Relaxed crystal structures

BaMg3Ge2 (P4/nmm), relaxed in r2SCAN:
{"group": "P4/nmm", "origin": 2, "cell": {"a": 4.579, "c": 14.376}, "sites": [["Ba", "2c", 0.25, 0.25, 0.4081], ["Mg", "2a", 0.75, 0.25, 0], ["Mg", "4f", 0.75, 0.25, 0.2196], ["Ge", "2c", 0.25, 0.25, 0.1099], ["Ge", "2c", 0.25, 0.25, 0.6653]]}

Ba3Mg4Ge4 (I4/mmm), relaxed in r2SCAN:
{"group": "I4/mmm", "cell": {"a": 4.674, "c": 27.063}, "sites": [["Ba", "2a", 0, 0, 0], ["Ba", "4e", 0, 0, 0.2967], ["Mg", "8g", 0, 0.5, 0.1028], ["Ge", "4e", 0, 0, 0.4519], ["Ge", "4e", 0, 0, 0.1633]]}

Ba3Mg8Ge6 (I4/mmm), relaxed in r2SCAN:
{"group": "I4/mmm", "cell": {"a": 4.619, "c": 39.83}, "sites": [["Ba", "2a", 0, 0, 0], ["Ba", "4e", 0, 0, 0.2169], ["Mg", "8g", 0, 0.5, 0.0701], ["Mg", "8g", 0, 0.5, 0.1493], ["Ge", "4e", 0, 0, 0.4675], ["Ge", "4e", 0, 0, 0.1097], ["Ge", "4e", 0, 0, 0.3094]]}

BaMg2Ge2 (P4/nmm), relaxed in r2SCAN:
{"group": "P4/nmm", "origin": 2, "cell": {"a": 4.666, "c": 11.378}, "sites": [["Ba", "2c", 0.25, 0.25, 0.2538], ["Mg", "2a", 0.75, 0.25, 0], ["Mg", "2c", 0.25, 0.25, 0.6295], ["Ge", "2b", 0.75, 0.25, 0.5], ["Ge", "2c", 0.25, 0.25, 0.8659]]}
